Relaxed structures: Fd-3m TiW(111) [bcc (111)] on P63/mmc Zr2InN(0001)

4 cells of TiW(111) on 7 of Zr2InN(0001), with [01-1] along [5-4-10]; the film is strained by −3.1% and −3.1% in the plane and +3.4% along its normal. The learned potential PET-MAD placed the film on the substrate, for up to three pairs of terminations. DFT then relaxed up to 6 Å on each side of the interface, with the rest of the substrate held and the rest of the film rigid, and the same atoms of each slab alone.

The interface (14 In, 14 N, 32 Ti, 32 W and 28 Zr atoms), relaxed in r2SCAN+rVV10:
120
Lattice="-1.6427 8.5357 0 -6.5708 -5.6905 0 0 0 43.2" pbc="T T F"
In -6.575 -3.805 7.431
In -4.933 -0.96 7.431
In -1.647 -0.96 7.431
In -6.575 1.886 7.431
In -3.29 1.886 7.431
In -4.933 4.731 7.431
In -1.647 4.731 7.431
Zr -6.573 -1.897 9.926
Zr -3.288 -1.897 9.926
Zr -4.931 0.948 9.926
Zr -1.645 0.948 9.926
Zr -6.573 3.793 9.926
Zr -3.288 3.794 9.926
Zr -1.645 6.639 9.926
N -4.928 -2.846 11.148
N -6.571 0 11.148
N -3.286 -0.001 11.148
N 0 0 11.148
N -4.928 2.845 11.148
N -1.643 2.845 11.148
N -3.286 5.69 11.148
Zr -6.571 -3.794 12.418
Zr -4.928 -0.948 12.418
Zr -1.643 -0.948 12.418
Zr -6.571 1.897 12.418
Zr -3.285 1.897 12.418
Zr -4.928 4.742 12.418
Zr -1.643 4.742 12.418
In -6.571 -1.897 14.887
In -3.285 -1.897 14.887
In -4.928 0.948 14.887
In -1.643 0.948 14.887
In -6.571 3.794 14.887
In -3.285 3.794 14.887
In -1.643 6.639 14.887
Zr -6.522 -3.79 17.335
Zr -1.587 -0.958 17.346
Zr -4.896 -0.929 17.383
Zr -6.503 1.87 17.374
Zr -3.269 1.879 17.355
Zr -1.609 4.729 17.361
Zr -4.882 4.754 17.35
N -3.225 5.669 18.51
N -4.916 -2.785 18.556
N -3.297 -0.035 18.616
N -8.085 2.821 18.558
N -4.881 2.799 18.604
N -1.635 2.802 18.554
N -6.511 0.003 18.653
Zr -1.569 0.853 19.709
Zr -6.497 3.852 19.788
Zr -6.63 -1.91 19.87
Zr -3.238 -1.94 19.869
Zr -3.244 3.718 19.863
Zr -1.563 6.647 19.885
Zr -4.855 0.9 20.1
W -5.231 -1.572 22.144
W -6.332 2.572 22.145
W -2.973 5.551 22.1
W -2.204 1.515 22.164
W -6.234 -3.916 22.642
W -2.889 -0.976 22.723
W -7.013 0.263 22.742
W -3.871 3.213 22.794
Ti -1.267 3.707 23.507
Ti -5.399 5.074 23.499
Ti -2.156 7.941 23.474
Ti -4.586 0.842 23.629
Ti -5.353 -1.569 24.714
Ti -2.094 1.356 24.706
Ti -6.291 2.704 24.714
Ti -2.929 5.577 24.72
W -6.211 -3.916 25.601
W -2.914 -1.052 25.597
W -7.036 0.323 25.607
W -3.78 3.203 25.61
W -4.567 0.833 26.523
W -1.277 3.678 26.508
W -5.393 5.099 26.503
W -2.109 7.952 26.506
Ti -5.391 -1.542 27.503
Ti -2.106 1.303 27.503
Ti -6.213 2.726 27.503
Ti -2.928 5.571 27.503
Ti -6.213 -3.913 28.449
Ti -2.928 -1.068 28.449
Ti -7.034 0.354 28.449
Ti -3.749 3.2 28.449
W -4.571 0.828 29.399
W -1.285 3.673 29.399
W -5.392 5.096 29.399
W -2.107 7.941 29.399
W -5.392 -1.543 30.338
W -2.106 1.302 30.338
W -6.213 2.725 30.338
W -2.928 5.57 30.338
Ti -6.212 -3.914 31.263
Ti -2.927 -1.068 31.263
Ti -7.033 0.354 31.263
Ti -3.748 3.199 31.263
Ti -4.57 0.826 32.215
Ti -1.284 3.671 32.215
Ti -5.391 5.094 32.215
Ti -2.106 7.939 32.215
W -5.391 -1.546 33.17
W -2.105 1.299 33.17
W -6.212 2.722 33.17
W -2.927 5.567 33.17
W -6.209 -3.915 34.15
W -2.924 -1.07 34.15
W -7.03 0.353 34.15
W -3.745 3.198 34.15
Ti -4.564 0.824 34.943
Ti -1.279 3.669 34.943
Ti -5.386 5.092 34.943
Ti -2.1 7.937 34.943
Ti -5.39 -1.552 35.841
Ti -2.105 1.293 35.841
Ti -6.212 2.715 35.841
Ti -2.926 5.561 35.841

The strained slab of Fd-3m TiW(111) [bcc (111)] alone (32 Ti and 32 W atoms), relaxed in r2SCAN+rVV10:
64
Lattice="-1.6427 8.5357 0 -6.5708 -5.6905 0 0 0 26.88" pbc="T T F"
W -5.207 -1.644 6.581
W -1.921 1.202 6.581
W -6.028 2.624 6.581
W -2.743 5.469 6.581
W -6.024 -4.001 7.332
W -2.738 -1.156 7.332
W -6.845 0.267 7.332
W -3.559 3.112 7.332
Ti -4.375 0.759 8.058
Ti -1.089 3.604 8.058
Ti -5.196 5.026 8.057
Ti -1.911 7.872 8.058
Ti -5.2 -1.623 9.155
Ti -1.915 1.222 9.155
Ti -6.021 2.645 9.155
Ti -2.736 5.49 9.154
W -6.025 -4.003 10.079
W -2.74 -1.158 10.079
W -6.846 0.265 10.079
W -3.561 3.11 10.079
W -4.379 0.748 10.983
W -1.094 3.593 10.983
W -5.201 5.015 10.983
W -1.915 7.861 10.983
Ti -5.205 -1.633 11.954
Ti -1.919 1.212 11.954
Ti -6.026 2.634 11.954
Ti -2.74 5.479 11.954
Ti -6.026 -4.005 12.9
Ti -2.741 -1.159 12.9
Ti -6.847 0.263 12.9
Ti -3.562 3.108 12.9
W -4.384 0.737 13.85
W -1.098 3.582 13.85
W -5.205 5.005 13.85
W -1.92 7.85 13.85
W -5.205 -1.634 14.789
W -1.919 1.211 14.789
W -6.026 2.634 14.789
W -2.741 5.479 14.789
Ti -6.025 -4.005 15.714
Ti -2.74 -1.16 15.714
Ti -6.846 0.263 15.714
Ti -3.561 3.108 15.714
Ti -4.383 0.735 16.667
Ti -1.097 3.58 16.667
Ti -5.204 5.003 16.667
Ti -1.919 7.848 16.667
W -5.204 -1.637 17.621
W -1.918 1.208 17.621
W -6.025 2.631 17.621
W -2.74 5.476 17.621
W -6.022 -4.007 18.601
W -2.737 -1.161 18.601
W -6.843 0.261 18.601
W -3.558 3.106 18.601
Ti -4.377 0.733 19.394
Ti -1.092 3.578 19.394
Ti -5.199 5 19.394
Ti -1.913 7.846 19.394
Ti -5.203 -1.644 20.292
Ti -1.918 1.202 20.292
Ti -6.025 2.624 20.292
Ti -2.739 5.469 20.292

The interface (14 In, 14 N, 32 Ti, 32 W and 28 Zr atoms), relaxed in r2SCAN+rVV10:
120
Lattice="-1.6427 8.5357 0 -6.5708 -5.6905 0 0 0 43.2" pbc="T T F"
In -6.575 -3.805 7.386
In -4.933 -0.96 7.386
In -1.647 -0.96 7.386
In -6.575 1.886 7.386
In -3.29 1.886 7.386
In -4.933 4.731 7.386
In -1.647 4.731 7.386
Zr -6.573 -1.897 9.88
Zr -3.288 -1.897 9.88
Zr -4.931 0.948 9.88
Zr -1.645 0.948 9.88
Zr -6.573 3.793 9.88
Zr -3.288 3.794 9.88
Zr -1.645 6.639 9.88
N -4.928 -2.846 11.102
N -6.571 0 11.102
N -3.286 -0.001 11.102
N 0 0 11.102
N -4.928 2.845 11.102
N -1.643 2.845 11.102
N -3.286 5.69 11.102
Zr -6.571 -3.794 12.373
Zr -4.928 -0.948 12.373
Zr -1.643 -0.948 12.373
Zr -6.571 1.897 12.373
Zr -3.285 1.897 12.373
Zr -4.928 4.742 12.373
Zr -1.643 4.742 12.373
In -6.571 -1.897 14.841
In -3.285 -1.897 14.841
In -4.928 0.948 14.841
In -1.643 0.948 14.841
In -6.571 3.794 14.841
In -3.285 3.794 14.841
In -1.643 6.639 14.841
Zr -6.585 -3.811 17.314
Zr -4.94 -0.954 17.306
Zr -1.646 -0.92 17.314
Zr -6.554 1.902 17.305
Zr -3.255 1.892 17.319
Zr -4.925 4.747 17.285
Zr -1.643 4.766 17.305
N -4.968 -2.904 18.508
N -6.568 0.001 18.454
N -4.854 2.835 18.508
N -3.314 5.753 18.513
N -3.27 0.02 18.56
N -0.038 -0.003 18.559
N -1.624 2.816 18.554
Zr -3.388 -1.919 19.748
Zr -6.512 3.696 19.749
Zr -3.242 3.879 19.744
Zr -6.578 -1.962 19.815
Zr -4.885 0.959 19.814
Zr -1.677 6.659 19.819
Zr -1.647 0.937 20.064
Ti -5.889 -4.038 22.068
Ti -2.203 -1.416 22.078
Ti -6.562 -0.023 22.051
Ti -3.43 2.616 22.07
W -4.935 4.737 22.588
W -4.077 0.374 22.736
W -0.93 3.333 22.731
W -1.574 7.651 22.727
W -5.774 2.394 23.548
W -2.472 5.19 23.55
W -4.902 -1.889 23.556
W -1.645 0.954 23.64
Ti -5.753 -4.2 24.699
Ti -2.403 -1.466 24.7
Ti -6.569 -0.007 24.691
Ti -3.354 2.81 24.7
Ti -4.104 0.42 25.53
Ti -0.878 3.329 25.53
Ti -4.935 4.735 25.478
Ti -1.603 7.609 25.525
W -4.941 -1.916 26.496
W -1.646 0.935 26.516
W -5.747 2.361 26.5
W -2.477 5.213 26.5
W -5.755 -4.277 27.448
W -2.469 -1.431 27.448
W -6.576 -0.009 27.448
W -3.291 2.836 27.448
Ti -4.112 0.466 28.398
Ti -0.826 3.311 28.398
Ti -4.933 4.734 28.398
Ti -1.648 7.579 28.398
Ti -4.933 -1.905 29.344
Ti -1.648 0.94 29.344
Ti -5.755 2.363 29.344
Ti -2.469 5.208 29.344
W -5.755 -4.277 30.294
W -2.469 -1.432 30.294
W -6.576 -0.009 30.294
W -3.291 2.836 30.294
W -4.111 0.464 31.221
W -0.826 3.309 31.221
W -4.933 4.732 31.221
W -1.647 7.577 31.221
Ti -4.932 -1.906 32.156
Ti -1.646 0.94 32.156
Ti -5.753 2.362 32.156
Ti -2.468 5.207 32.156
Ti -5.753 -4.275 33.122
Ti -2.467 -1.43 33.122
Ti -6.574 -0.008 33.122
Ti -3.289 2.838 33.122
W -4.105 0.465 34.133
W -0.82 3.31 34.133
W -4.926 4.733 34.133
W -1.641 7.578 34.133
W -4.923 -1.905 34.868
W -1.637 0.94 34.868
W -5.744 2.362 34.868
W -2.458 5.207 34.868
Ti -5.747 -4.275 35.906
Ti -2.462 -1.43 35.906
Ti -6.569 -0.007 35.906
Ti -3.283 2.838 35.906

The strained slab of Fd-3m TiW(111) [bcc (111)] alone (32 Ti and 32 W atoms), relaxed in r2SCAN+rVV10:
64
Lattice="-1.6427 8.5357 0 -6.5708 -5.6905 0 0 0 28" pbc="T T F"
Ti -5.762 -4.302 6.953
Ti -2.477 -1.459 6.953
Ti -6.584 -0.035 6.953
Ti -3.298 2.808 6.953
W -4.117 0.449 8.001
W -0.831 3.295 8.001
W -4.938 4.717 8.001
W -1.653 7.563 8.001
W -4.931 -1.903 8.728
W -1.645 0.942 8.728
W -5.752 2.365 8.728
W -2.467 5.21 8.728
Ti -5.752 -4.273 9.719
Ti -2.467 -1.428 9.719
Ti -6.574 -0.005 9.719
Ti -3.288 2.839 9.719
Ti -4.117 0.45 10.705
Ti -0.831 3.296 10.704
Ti -4.938 4.718 10.704
Ti -1.653 7.563 10.704
W -4.934 -1.91 11.641
W -1.649 0.935 11.641
W -5.756 2.358 11.641
W -2.47 5.203 11.641
W -5.756 -4.279 12.578
W -2.47 -1.433 12.578
W -6.577 -0.011 12.578
W -3.292 2.834 12.578
Ti -4.113 0.464 13.528
Ti -0.827 3.309 13.528
Ti -4.934 4.732 13.528
Ti -1.649 7.577 13.528
Ti -4.934 -1.907 14.474
Ti -1.649 0.938 14.474
Ti -5.756 2.361 14.474
Ti -2.47 5.206 14.474
W -5.756 -4.279 15.424
W -2.47 -1.433 15.424
W -6.577 -0.011 15.424
W -3.292 2.834 15.424
W -4.112 0.462 16.351
W -0.827 3.308 16.351
W -4.934 4.73 16.351
W -1.648 7.575 16.351
Ti -4.933 -1.908 17.286
Ti -1.647 0.938 17.286
Ti -5.754 2.36 17.286
Ti -2.469 5.205 17.286
Ti -5.754 -4.277 18.252
Ti -2.468 -1.432 18.252
Ti -6.575 -0.009 18.252
Ti -3.29 2.836 18.252
W -4.106 0.463 19.262
W -0.821 3.308 19.262
W -4.928 4.731 19.262
W -1.642 7.576 19.262
W -4.923 -1.907 19.998
W -1.638 0.938 19.998
W -5.745 2.36 19.998
W -2.459 5.206 19.998
Ti -5.748 -4.277 21.036
Ti -2.463 -1.431 21.036
Ti -6.57 -0.009 21.036
Ti -3.284 2.836 21.036

The interface (14 In, 14 N, 32 Ti, 32 W and 28 Zr atoms), relaxed in r2SCAN+rVV10:
120
Lattice="-1.6427 8.5357 0 -6.5708 -5.6905 0 0 0 43.2" pbc="T T F"
In -6.575 -3.805 7.455
In -4.933 -0.96 7.455
In -1.647 -0.96 7.455
In -6.575 1.886 7.455
In -3.29 1.886 7.455
In -4.933 4.731 7.455
In -1.647 4.731 7.455
Zr -6.573 -1.897 9.95
Zr -3.288 -1.897 9.95
Zr -4.931 0.948 9.95
Zr -1.645 0.948 9.95
Zr -6.573 3.793 9.95
Zr -3.288 3.794 9.95
Zr -1.645 6.639 9.95
N -4.928 -2.846 11.171
N -6.571 0 11.171
N -3.286 -0.001 11.171
N 0 0 11.171
N -4.928 2.845 11.171
N -1.643 2.845 11.171
N -3.286 5.69 11.171
Zr -6.571 -3.794 12.442
Zr -4.928 -0.948 12.442
Zr -1.643 -0.948 12.442
Zr -6.571 1.897 12.442
Zr -3.285 1.897 12.442
Zr -4.928 4.742 12.442
Zr -1.643 4.742 12.442
In -6.571 -1.897 14.91
In -3.285 -1.897 14.91
In -4.928 0.948 14.91
In -1.643 0.948 14.91
In -6.571 3.794 14.91
In -3.285 3.794 14.91
In -1.643 6.639 14.91
Zr -6.596 -3.814 17.416
Zr -4.919 -0.968 17.353
Zr -1.635 -0.909 17.405
Zr -6.555 1.912 17.358
Zr -3.251 1.883 17.411
Zr -4.926 4.737 17.39
Zr -1.653 4.737 17.358
N -6.564 -0.013 18.496
N -4.946 -2.884 18.582
N -3.253 -0.019 18.631
N -0.008 0.011 18.647
N -4.895 2.835 18.582
N -3.286 5.706 18.569
N -1.651 2.817 18.66
Zr -6.566 -1.894 19.828
Zr -4.928 0.914 19.803
Zr -1.616 6.62 19.812
Zr -3.3 -1.937 19.863
Zr -6.551 3.752 19.905
Zr -3.281 3.803 19.893
Zr -1.646 0.934 20.254
Ti -6.511 0.035 22.226
Ti -3.192 6.854 22.2
Ti -6.057 -3.401 22.266
Ti -3.987 2.128 22.278
Ti -3.84 -0.456 22.41
Ti -1.688 3.591 22.544
Ti -7.686 2.477 22.562
Ti -4.953 4.792 22.807
W -1.704 0.993 23.73
W -5.026 -1.891 24.223
W -5.743 2.474 24.248
W -2.549 5.322 24.241
W -5.814 -4.227 24.926
W -2.534 -1.354 24.888
W -6.636 0.088 24.905
W -3.32 2.926 24.916
Ti -4.108 0.536 25.613
Ti -0.889 3.35 25.659
Ti -1.716 7.714 25.703
Ti -4.987 4.842 25.839
Ti -4.988 -1.826 26.834
Ti -1.711 1.009 26.778
Ti -5.782 2.42 26.84
Ti -2.506 5.292 26.835
W -5.803 -4.209 27.719
W -2.518 -1.364 27.719
W -6.625 0.058 27.719
W -3.339 2.904 27.719
W -4.161 0.533 28.659
W -0.875 3.378 28.659
W -4.982 4.801 28.659
W -1.697 7.646 28.659
Ti -4.982 -1.838 29.609
Ti -1.696 1.008 29.609
Ti -5.803 2.43 29.609
Ti -2.518 5.275 29.609
Ti -5.803 -4.209 30.555
Ti -2.518 -1.364 30.555
Ti -6.625 0.059 30.555
Ti -3.339 2.904 30.555
W -4.16 0.531 31.491
W -0.875 3.376 31.491
W -4.981 4.799 31.491
W -1.696 7.644 31.491
W -4.98 -1.841 32.423
W -1.694 1.004 32.423
W -5.801 2.427 32.423
W -2.516 5.272 32.423
Ti -5.801 -4.21 33.35
Ti -2.515 -1.365 33.35
Ti -6.622 0.057 33.35
Ti -3.337 2.903 33.35
Ti -4.154 0.533 34.437
Ti -0.869 3.378 34.437
Ti -4.976 4.801 34.437
Ti -1.69 7.646 34.437
W -4.973 -1.839 35.172
W -1.688 1.006 35.172
W -5.795 2.428 35.172
W -2.509 5.274 35.172
W -5.795 -4.212 35.921
W -2.51 -1.366 35.921
W -6.617 0.056 35.921
W -3.331 2.901 35.921

The strained slab of Fd-3m TiW(111) [bcc (111)] alone (32 Ti and 32 W atoms), relaxed in r2SCAN+rVV10:
64
Lattice="-1.6427 8.5357 0 -6.5708 -5.6905 0 0 0 26.88" pbc="T T F"
Ti -6.98 3.762 6.421
Ti -3.659 6.599 6.407
Ti -6.777 0.226 6.557
Ti -3.498 3.07 6.561
Ti -4 0.367 7.379
Ti -0.719 3.221 7.38
Ti -5.009 4.84 7.516
Ti -1.716 7.668 7.524
W -5.695 2.31 8.273
W -2.414 5.151 8.282
W -4.947 -1.87 8.385
W -1.656 0.972 8.379
W -5.758 -4.247 9.215
W -2.475 -1.404 9.215
W -6.549 -0.023 9.248
W -3.266 2.821 9.249
Ti -4.126 0.509 10.207
Ti -0.844 3.353 10.203
Ti -4.891 4.726 10.222
Ti -1.605 7.572 10.22
Ti -4.916 -1.915 11.138
Ti -1.629 0.929 11.135
Ti -5.763 2.386 11.133
Ti -2.476 5.232 11.134
W -5.75 -4.281 12.091
W -2.464 -1.436 12.091
W -6.571 -0.013 12.091
W -3.286 2.832 12.091
W -4.107 0.461 13.03
W -0.821 3.306 13.03
W -4.928 4.729 13.03
W -1.643 7.574 13.03
Ti -4.928 -1.91 13.98
Ti -1.642 0.936 13.98
Ti -5.749 2.358 13.98
Ti -2.464 5.203 13.98
Ti -5.749 -4.281 14.926
Ti -2.464 -1.435 14.926
Ti -6.571 -0.013 14.926
Ti -3.285 2.832 14.926
W -4.106 0.459 15.862
W -0.821 3.304 15.862
W -4.927 4.727 15.862
W -1.642 7.572 15.862
W -4.926 -1.913 16.794
W -1.641 0.932 16.794
W -5.747 2.355 16.794
W -2.462 5.2 16.794
Ti -5.747 -4.282 17.721
Ti -2.461 -1.437 17.721
Ti -6.568 -0.014 17.721
Ti -3.283 2.831 17.721
Ti -4.1 0.461 18.808
Ti -0.815 3.306 18.808
Ti -4.922 4.729 18.808
Ti -1.636 7.574 18.808
W -4.919 -1.911 19.543
W -1.634 0.934 19.543
W -5.741 2.357 19.543
W -2.455 5.202 19.543
W -5.741 -4.284 20.292
W -2.456 -1.438 20.292
W -6.563 -0.016 20.292
W -3.277 2.829 20.292
